Relaxed structures: R-3c InF3(01-12) on Cmcm Ta3N5(001)

2 cells of InF3(01-12) on 3 of Ta3N5(001), with [2-201] along [310]; the film is strained by +1.1% and +0.7% in the plane and +0.2% along its normal. The learned potential PET-MAD placed the film on the substrate, for up to three pairs of terminations. DFT then relaxed up to 6 Å on each side of the interface, with the rest of the substrate held and the rest of the film rigid, and the same atoms of each slab alone.

The interface (60 F, 20 In, 75 N and 45 Ta atoms), relaxed in r2SCAN+rVV10:
200
Lattice="5.811 5.1202 0 -5.811 5.1202 0 0 0 57.6" pbc="T T F"
N -1.94 2.02 6.626
N 1.934 2.02 6.626
N -0.003 7.14 6.626
Ta -0.003 1.461 6.891
Ta -1.94 6.581 6.891
Ta 1.934 6.581 6.891
N -1.939 4.817 7.348
N 1.935 4.817 7.348
N -0.002 9.937 7.348
Ta -1.938 3.241 8.451
Ta 1.936 3.241 8.451
Ta -0.001 8.361 8.451
N -0.001 2.507 8.561
N -1.938 7.627 8.561
N 1.936 7.627 8.561
N -1.935 4.658 9.959
N 1.939 4.658 9.959
N 0.002 9.778 9.959
N -1.938 1.987 10.363
N 1.937 1.987 10.363
N -0.001 7.107 10.363
Ta 0.002 1.381 10.56
Ta -1.935 6.501 10.56
Ta 1.939 6.501 10.56
Ta -1.937 3.752 11.773
Ta 1.937 3.752 11.773
Ta 0 8.872 11.773
N 0 3.158 11.913
N -1.937 8.278 11.913
N 1.937 8.278 11.913
N 0 0.482 12.38
N -1.937 5.602 12.38
N 1.937 5.602 12.38
Ta 0 2.016 13.724
N -1.937 2.694 13.724
N 1.937 2.694 13.724
Ta -1.937 7.136 13.724
Ta 1.937 7.136 13.724
N 0 7.814 13.724
N 0 0.482 15.068
N -1.937 5.602 15.068
N 1.937 5.602 15.068
N 0 3.158 15.536
N -1.937 8.278 15.536
N 1.937 8.278 15.536
Ta -1.937 3.752 15.676
Ta 1.937 3.752 15.676
Ta 0 8.872 15.676
Ta 0 1.369 16.909
Ta -1.937 6.489 16.909
Ta 1.937 6.489 16.909
N -1.937 1.963 17.049
N 1.937 1.963 17.049
N 0 7.083 17.049
N -1.937 4.639 17.516
N 1.937 4.639 17.516
N 0 9.759 17.516
N 0 2.426 18.86
Ta -1.937 3.104 18.86
Ta 1.937 3.104 18.86
N -1.937 7.547 18.86
N 1.937 7.547 18.86
Ta 0 8.224 18.86
N -1.937 4.639 20.204
N 1.937 4.639 20.204
N 0 9.759 20.204
N -1.937 1.963 20.672
N 1.937 1.963 20.672
N 0 7.083 20.672
Ta 0 1.369 20.812
Ta -1.937 6.489 20.812
Ta 1.937 6.489 20.812
Ta -1.937 3.752 22.045
Ta 1.937 3.752 22.045
Ta 0 8.872 22.045
N 0 3.158 22.185
N -1.937 8.278 22.185
N 1.937 8.278 22.185
N 0 0.482 22.652
N -1.937 5.602 22.652
N 1.937 5.602 22.652
Ta 0 2.016 23.996
N -1.937 2.694 23.996
N 1.937 2.694 23.996
Ta -1.937 7.136 23.996
Ta 1.937 7.136 23.996
N 0 7.814 23.996
N 0 0.482 25.34
N -1.937 5.602 25.34
N 1.937 5.602 25.34
N 0 3.158 25.808
N -1.937 8.278 25.808
N 1.937 8.278 25.808
Ta -1.937 3.752 25.948
Ta 1.937 3.752 25.948
Ta 0 8.872 25.948
Ta 0.017 1.44 27.147
Ta -1.913 6.494 27.161
Ta 1.906 6.501 27.155
N 0 7.103 27.301
N -1.949 1.969 27.37
N 1.957 1.978 27.372
N -1.926 4.64 27.745
N 1.947 4.652 27.764
N -0.007 9.8 27.769
N 0.038 2.502 29.153
Ta -1.98 3.157 29.216
N -1.844 7.606 29.228
N 1.822 7.605 29.237
Ta -0.013 8.537 29.244
Ta 2.016 3.249 29.271
N -1.985 4.71 30.342
N 1.955 4.787 30.436
N 0.041 9.875 30.571
Ta 0.035 1.492 30.832
N -1.951 1.864 30.862
Ta -1.95 6.444 30.898
Ta 1.942 6.565 30.933
N 2.004 1.977 30.993
N -0.072 7.027 31.467
F -0.138 2.846 32.463
F 2.085 8.239 32.568
F -1.77 5.635 33.057
F 1.66 5.817 33.175
F 4.4 5.413 33.48
F -4.486 6.053 33.504
In 0.001 7.273 33.551
In -3.224 4.498 33.999
In 2.704 4.361 34.089
In -0.337 1.931 34.257
F -1.93 7.879 34.264
F 0.788 8.816 34.717
F -2.022 2.959 34.768
F 1.006 3.48 34.806
F 0.194 6.439 35.584
F -2.773 5.351 35.849
F 3.048 5.329 35.87
F 0.088 1.007 36.009
F -0.715 8.715 37.144
F 2.246 2.882 37.181
F -0.664 3.62 37.153
F 2.236 7.989 37.176
In 0.436 7.067 37.628
In -2.461 4.531 37.73
In 0.462 1.98 37.778
In 3.361 4.541 37.767
F -4.233 5.447 38.32
F 1.578 5.447 38.32
F -1.337 6.189 38.302
F 4.474 6.189 38.302
F 0.738 2.763 39.623
F -2.112 3.745 39.617
F 3.7 3.745 39.617
F 0.738 7.883 39.623
F -0.041 0.326 40.934
F -0.042 5.446 40.934
F -2.947 6.193 40.922
F 2.864 6.193 40.922
In 1.082 1.975 41.517
In -1.825 4.537 41.515
In 3.986 4.537 41.515
In 1.082 7.095 41.517
F -0.695 2.886 42.112
F -3.61 3.629 42.094
F 2.201 3.629 42.094
F -0.696 8.007 42.112
F -1.536 5.323 43.415
F 4.275 5.323 43.415
F -4.385 6.305 43.409
F 1.426 6.305 43.409
F -2.315 2.886 44.725
F 0.59 3.633 44.714
F -2.315 8.006 44.725
F 0.59 8.753 44.714
In 1.713 1.977 45.307
In -1.192 4.535 45.309
In 4.62 4.535 45.309
In 1.713 7.097 45.307
F -0.069 1.075 45.886
F -2.965 5.466 45.899
F 2.846 5.466 45.899
F -0.069 6.195 45.886
F 1.961 2.864 47.151
F 1.961 7.984 47.151
F -0.914 3.833 47.272
F -0.914 8.953 47.272
F -1.876 6.132 48.542
F 3.935 6.132 48.542
F -4.623 5.411 48.58
F 1.188 5.411 48.58
In 2.22 2.004 48.995
In 2.22 7.125 48.995
In -0.654 4.533 49.239
In -0.654 9.653 49.239
F 0.5 2.826 49.698
F 0.501 7.947 49.698
F -2.443 3.497 49.761
F 3.369 3.497 49.761
F -0.492 5.415 50.968
F 5.319 5.415 50.968

The strained slab of R-3c InF3(01-12) alone (60 F and 20 In atoms), relaxed in r2SCAN+rVV10:
80
Lattice="5.811 5.1202 0 -5.811 5.1202 0 0 0 32" pbc="T T F"
F 0.075 3.286 6.638
F 1.599 8.375 7.091
F 4.595 5.744 7.631
F 1.614 5.813 7.558
F -4.135 6.109 7.686
F -1.244 5.649 7.945
F -1.518 8.228 7.987
In 0.051 2.207 8.261
In 0.239 7.18 8.291
In -3.064 4.53 8.383
In 3.054 4.669 8.395
F -1.832 2.968 8.89
F 1.574 3.463 9.067
F 1.063 8.761 9.427
F 0.205 1.355 10.167
F 0.324 6.326 10.202
F -2.717 5.375 10.268
F 3.268 5.42 10.271
F -0.669 8.743 11.529
F 2.328 2.921 11.624
F -0.58 3.694 11.566
F 2.364 7.984 11.678
In 0.519 2.016 12.121
In -2.381 4.579 12.143
In 0.519 7.143 12.122
In 3.416 4.591 12.179
F -1.265 1.116 12.713
F -4.162 5.493 12.732
F 1.649 5.493 12.732
F -1.265 6.236 12.713
F 0.809 2.81 14.035
F -2.04 3.791 14.029
F 3.771 3.791 14.029
F 0.809 7.93 14.035
F 0.03 0.373 15.345
F 0.03 5.493 15.345
F -2.876 6.239 15.334
F 2.935 6.239 15.334
In 1.153 2.022 15.929
In -1.753 4.584 15.927
In 4.058 4.584 15.927
In 1.153 7.142 15.929
F -0.624 2.933 16.524
F -3.539 3.676 16.505
F 2.272 3.676 16.505
F -0.624 8.053 16.524
F -1.464 5.37 17.827
F 4.347 5.37 17.827
F -4.313 6.351 17.821
F 1.498 6.351 17.821
F -2.243 2.933 19.137
F 0.662 3.679 19.126
F -2.243 8.053 19.137
F 0.662 8.8 19.126
In 1.784 2.024 19.719
In -1.12 4.582 19.721
In 4.691 4.582 19.721
In 1.784 7.144 19.719
F 0.003 1.122 20.298
F -2.894 5.512 20.311
F 2.917 5.512 20.311
F 0.003 6.242 20.298
F 2.032 2.911 21.562
F 2.032 8.031 21.562
F -0.843 3.879 21.684
F -0.843 9 21.684
F -4.552 5.457 22.992
F 1.259 5.457 22.992
F -1.805 6.179 22.954
F 4.006 6.179 22.954
In 2.291 2.051 23.407
In 2.291 7.171 23.407
In -0.583 4.58 23.651
In -0.583 9.7 23.651
F 0.572 2.873 24.109
F 0.572 7.993 24.109
F -2.371 3.544 24.173
F 3.44 3.544 24.173
F -0.421 5.462 25.38
F 5.39 5.462 25.38
